Relaxed structures: Fm-3m CdO(100) on P3121 GeO2(01-11)

3 cells of CdO(100) on 1 of GeO2(01-11), with [001] along [2-1-10]; the film is strained by +4.7% and +0.3% in the plane and −2.0% along its normal. The learned potential PET-MAD placed the film on the substrate, for up to three pairs of terminations. DFT then relaxed up to 6 Å on each side of the interface, with the rest of the substrate held and the rest of the film rigid, and the same atoms of each slab alone.

The interface (30 Cd, 18 Ge and 66 O atoms), relaxed in r2SCAN+rVV10:
114
Lattice="4.9275 0 0 2.4637 7.081 0 0 0 57.6" pbc="T T F"
O 1.922 3.822 7.153
Ge 1.347 3.501 8.669
O 4.547 3.68 9.024
O 1.713 1.775 9.212
O 2.029 4.395 10.086
Ge 3.739 4.542 10.266
Ge 1.084 0.762 10.388
O 4.21 6.26 10.397
O 4.343 1.021 10.803
O 4.205 3.881 11.85
Ge 3.634 0.478 12.29
O 1.928 1.11 12.256
O 6.314 5.869 12.429
Ge 5.172 4.695 13.028
O 4.369 1.251 13.664
Ge 1.1 1.782 13.772
O 1.296 3.524 13.781
O 4.19 5.61 14.143
O 1.726 1.236 15.306
O 3.76 3.322 15.669
Ge 3.564 5.064 15.678
O 6.833 5.595 15.785
Ge 2.727 2.137 16.427
O 4.369 5.761 17.07
O 3.76 0.952 17.186
Ge 6.027 6.292 17.177
O 1.726 3.039 17.549
O 6.654 5.745 18.711
O 1.296 0.75 19.074
Ge 1.1 2.492 19.083
O 4.369 3.023 19.19
Ge 2.727 6.647 19.833
O 1.905 3.189 20.475
Ge 3.564 3.72 20.582
O 3.76 5.462 20.591
O 4.19 0.467 20.954
O 4.19 3.173 22.116
O 6.223 5.26 22.479
Ge 6.027 7.001 22.488
O 1.905 0.451 22.596
Ge 5.195 4.072 23.251
O 4.379 0.624 23.856
Ge 1.108 1.141 24.001
O 1.309 2.885 23.98
O 4.222 4.972 24.389
O 1.755 0.581 25.507
O 3.754 2.661 25.821
Ge 3.571 4.389 25.905
O 1.982 5.117 26.018
Ge 2.609 1.599 26.671
O 4.394 5.091 27.311
Ge 6.07 5.642 27.45
O 3.604 0.352 27.491
O 1.642 2.643 27.592
O 6.487 5.299 29.12
Cd 3.996 0.639 29.749
Cd 1.454 2.701 29.701
Cd 3.865 5.154 29.699
O 1.442 0.328 29.864
O 3.987 2.909 29.872
O 3.924 0.365 32.022
O 1.483 2.923 31.984
O 3.927 5.175 32.033
Cd 1.478 0.44 32.055
Cd 3.931 2.84 32.068
Cd 6.381 5.184 32.058
O 1.467 0.461 34.325
Cd 3.931 0.461 34.325
Cd 1.467 2.821 34.325
O 3.931 2.821 34.325
Cd 3.931 5.181 34.325
O 6.394 5.181 34.325
Cd 1.467 0.461 36.632
O 3.931 0.461 36.632
O 1.467 2.821 36.632
Cd 3.931 2.821 36.632
O 3.931 5.181 36.632
Cd 6.394 5.181 36.632
O 1.467 0.461 38.938
Cd 3.931 0.461 38.938
Cd 1.467 2.821 38.938
O 3.931 2.821 38.938
Cd 3.931 5.181 38.938
O 6.394 5.181 38.938
Cd 1.467 0.461 41.243
O 3.931 0.461 41.243
O 1.467 2.821 41.243
Cd 3.931 2.821 41.243
O 3.931 5.181 41.243
Cd 6.394 5.181 41.243
O 1.467 0.461 43.549
Cd 3.931 0.461 43.549
Cd 1.467 2.821 43.549
O 3.931 2.821 43.549
Cd 3.931 5.181 43.549
O 6.394 5.181 43.549
Cd 1.467 0.461 45.855
O 3.931 0.461 45.855
O 1.467 2.821 45.855
Cd 3.931 2.821 45.855
O 3.931 5.181 45.855
Cd 6.394 5.181 45.855
O 1.464 0.461 48.137
Cd 3.933 0.459 48.145
Cd 1.47 2.819 48.145
O 3.928 2.821 48.137
Cd 3.933 5.18 48.145
O 6.392 5.182 48.137
Cd 1.473 0.46 50.419
O 3.928 0.46 50.437
O 1.464 2.821 50.437
Cd 3.937 2.821 50.419
O 3.928 5.181 50.437
Cd 6.4 5.181 50.419

The strained slab of Fm-3m CdO(100) alone (30 Cd and 30 O atoms), relaxed in r2SCAN+rVV10:
60
Lattice="4.9275 0 0 2.4637 7.081 0 0 0 34.56" pbc="T T F"
O 1.461 0.459 6.933
Cd 3.932 0.459 6.949
Cd 1.468 2.819 6.949
O 3.925 2.82 6.933
Cd 3.932 5.18 6.949
O 6.388 5.18 6.933
Cd 1.464 0.457 9.225
O 3.925 0.459 9.233
O 1.462 2.82 9.233
Cd 3.927 2.818 9.225
O 3.925 5.18 9.233
Cd 6.391 5.178 9.225
O 1.463 0.459 11.515
Cd 3.927 0.459 11.515
Cd 1.463 2.819 11.515
O 3.927 2.819 11.515
Cd 3.927 5.18 11.515
O 6.391 5.18 11.515
Cd 1.463 0.459 13.821
O 3.927 0.459 13.821
O 1.463 2.819 13.821
Cd 3.927 2.819 13.821
O 3.927 5.18 13.821
Cd 6.391 5.18 13.821
O 1.463 0.459 16.127
Cd 3.927 0.459 16.127
Cd 1.463 2.819 16.127
O 3.927 2.819 16.127
Cd 3.927 5.18 16.127
O 6.391 5.18 16.127
Cd 1.463 0.459 18.433
O 3.927 0.459 18.433
O 1.463 2.819 18.433
Cd 3.927 2.819 18.433
O 3.927 5.18 18.433
Cd 6.391 5.18 18.433
O 1.463 0.459 20.739
Cd 3.927 0.459 20.739
Cd 1.463 2.819 20.739
O 3.927 2.819 20.739
Cd 3.927 5.18 20.739
O 6.391 5.18 20.739
Cd 1.463 0.459 23.045
O 3.927 0.459 23.045
O 1.463 2.819 23.045
Cd 3.927 2.819 23.045
O 3.927 5.18 23.045
Cd 6.391 5.18 23.045
O 1.461 0.459 25.326
Cd 3.93 0.457 25.334
Cd 1.466 2.818 25.334
O 3.924 2.82 25.326
Cd 3.93 5.178 25.334
O 6.388 5.18 25.326
Cd 1.469 0.459 27.609
O 3.924 0.459 27.626
O 1.46 2.819 27.626
Cd 3.933 2.819 27.609
O 3.924 5.18 27.626
Cd 6.397 5.179 27.609
